Relaxed surfaces of Os2AlV (Fm-3m)

Miller indices refer to the conventional cell with roughly a = 6.0 Å. A slab's termination, or an adsorbate's site, needn't be the most stable one. Unless it was free, the lattice is the bulk crystal's, which may come from another functional.

A (110) slab (7 Al, 14 Os and 7 V atoms), relaxed in r2SCAN:
28
Lattice="4.2402 0 0 0 5.9966 0 0 0 27.2807" pbc="T T F"
Al 0 0 7.08
Os 2.12 1.459 7.371
V 0 2.998 7.371
Os 2.12 4.537 7.371
V 2.12 0 9.338
Os 0 1.495 9.398
Al 2.12 2.998 9.41
Os 0 4.501 9.398
Al 0 0 11.53
Os 2.12 1.5 11.529
V 0 2.998 11.508
Os 2.12 4.496 11.529
V 2.12 0 13.64
Os 0 1.5 13.64
Al 2.12 2.998 13.64
Os 0 4.497 13.64
Al 0 0 15.751
Os 2.12 1.5 15.752
V 0 2.998 15.773
Os 2.12 4.496 15.752
V 2.12 0 17.943
Os 0 1.495 17.882
Al 2.12 2.998 17.871
Os 0 4.501 17.882
Os 2.12 1.459 19.91
V 0 2.998 19.909
Os 2.12 4.537 19.91
Al 0 0 20.2

A (331) slab (16 Al, 32 Os and 16 V atoms), relaxed in r2SCAN:
64
Lattice="4.2402 0 0 0 18.4827 0 0 0 25.5657" pbc="T T F"
Al 0 18.407 7.357
Os 0 7.602 7.778
Os 2.12 16.988 7.774
V 0 15.509 8.128
V 2.12 6.29 8.166
Al 0 12.569 8.442
Os 2.12 14.032 8.425
Al 2.12 3.306 8.469
Os 0 4.789 8.451
Os 0 1.958 9.011
Os 2.12 11.21 9.04
V 2.12 0.52 9.181
V 0 9.773 9.332
Os 2.12 8.289 9.623
Os 0 17.477 9.751
Al 0 6.806 10.085
Al 2.12 16.035 10.069
Os 2.12 5.332 10.406
Os 0 14.556 10.392
V 0 3.86 10.702
V 2.12 13.094 10.663
Os 2.12 2.463 11.065
Os 0 11.672 11.073
Al 0 0.981 11.405
Al 2.12 10.215 11.402
Os 0 8.767 11.729
Os 2.12 18.012 11.726
V 2.12 7.297 12.071
V 0 16.545 12.127
Os 0 5.847 12.446
Os 2.12 15.07 12.44
Al 2.12 4.374 12.793
Al 0 13.622 12.773
Os 0 2.926 13.125
Os 2.12 12.149 13.119
V 2.12 1.452 13.439
V 0 10.699 13.495
Os 2.12 9.229 13.836
Os 0 18.467 13.84
Al 0 7.781 14.164
Al 2.12 17.015 14.161
Os 2.12 6.324 14.493
Os 0 15.533 14.501
V 0 4.903 14.903
V 2.12 14.136 14.864
Os 2.12 3.44 15.174
Os 0 12.664 15.16
Al 0 1.961 15.496
Al 2.12 11.19 15.481
Os 2.12 0.52 15.814
Os 0 9.707 15.943
V 2.12 8.223 16.234
V 0 17.476 16.385
Os 0 6.787 16.526
Os 2.12 16.038 16.555
Os 0 3.964 17.141
Al 2.12 5.427 17.124
Os 2.12 13.207 17.114
Al 0 14.69 17.096
V 2.12 2.488 17.437
V 0 11.707 17.399
Os 0 1.009 17.792
Os 2.12 10.394 17.788
Al 2.12 18.072 18.209

A (111) slab (10 Al, 20 Os and 10 V atoms), relaxed in r2SCAN with the first 22 atoms held:
40
Lattice="4.2402 0 0 0 7.3443 0 0 0 31.8707" pbc="T T F"
V 2.12 1.224 11.608
V 0 4.896 11.608
Os 0 0 12.473
Os 2.12 3.672 12.473
Al 0 2.448 13.339
Al 2.12 6.12 13.339
Os 2.12 1.224 14.204
Os 0 4.896 14.204
V 0 0 15.07
V 2.12 3.672 15.07
Os 0 2.448 15.935
Os 2.12 6.12 15.935
Al 2.12 1.224 16.801
Al 0 4.896 16.801
Os 0 0 17.666
Os 2.12 3.672 17.666
V 0 2.448 18.532
V 2.12 6.12 18.532
Os 2.12 1.224 19.397
Os 0 4.896 19.397
Al 0 0 20.263
Al 2.12 3.672 20.263
Os 0 7.106 7.503
V 0 2.519 8.307
V 2.12 6.214 8.308
Os 2.12 1.262 8.948
Os 0 4.909 8.991
Al 2.12 3.707 9.683
Al 0 0.014 9.928
Os 0 2.459 10.708
Os 2.12 6.108 10.774
Os 0 2.446 21.083
Os 2.12 6.125 21.088
V 0 4.858 21.961
V 2.12 1.273 22.118
Os 0 0.006 22.809
Os 2.12 3.702 22.883
Al 0 2.357 23.707
Al 2.12 6.318 23.793
Os 0 4.885 24.215

A (311) slab (14 Al, 28 Os and 14 V atoms), relaxed in r2SCAN with the first 22 atoms held:
56
Lattice="7.3443 0 0 2.4481 8.1194 0 0 0 27.2163" pbc="T T F"
Al 0 0 11.348
Al 1.224 4.06 11.348
Os 4.896 0.738 11.8
Os 6.12 4.798 11.8
V 2.448 1.476 12.252
V 3.672 5.536 12.252
Os 7.344 2.214 12.704
Os 8.568 6.274 12.704
Al 4.896 2.953 13.156
Al 6.12 7.012 13.156
Os 2.448 3.691 13.608
Os 3.672 7.75 13.608
V 6.12 0.369 14.06
V 7.344 4.429 14.06
Os 3.672 1.107 14.512
Os 4.896 5.167 14.512
Al 1.224 1.845 14.964
Al 2.448 5.905 14.964
Os 6.12 2.583 15.416
Os 7.344 6.643 15.416
V 3.672 3.322 15.868
V 4.896 7.381 15.868
Os 3.869 5.599 7.598
Al 8.749 6.28 7.592
Al 7.344 2.2 7.821
Os 6.274 6.689 8.274
Os 4.987 3.003 8.352
V 2.485 3.741 8.696
V 3.599 7.703 8.692
Os 7.438 4.456 9.02
Os 6.152 0.345 9.052
Al 3.66 1.056 9.33
Al 4.941 5.123 9.688
Os 1.264 1.831 9.974
Os 2.476 5.899 10.008
V 6.121 2.59 10.363
V 7.353 6.69 10.41
Os 3.64 3.286 10.912
Os 4.899 7.412 10.889
Os 1.268 4.072 16.304
Os 2.477 8.084 16.312
Al 4.904 0.714 16.745
Al 6.137 4.81 16.739
Os 2.438 1.473 17.246
Os 3.683 5.538 17.262
V 7.314 2.2 17.563
V 8.584 6.279 17.846
Os 4.841 2.944 18.19
Os 6.109 7.033 18.218
Al 2.462 3.792 18.724
Al 3.624 7.673 18.725
Os 6.113 0.493 18.944
Os 7.28 4.322 18.941
V 3.539 1.139 19.314
V 5.042 5.137 19.314
Os 0.839 1.978 19.667
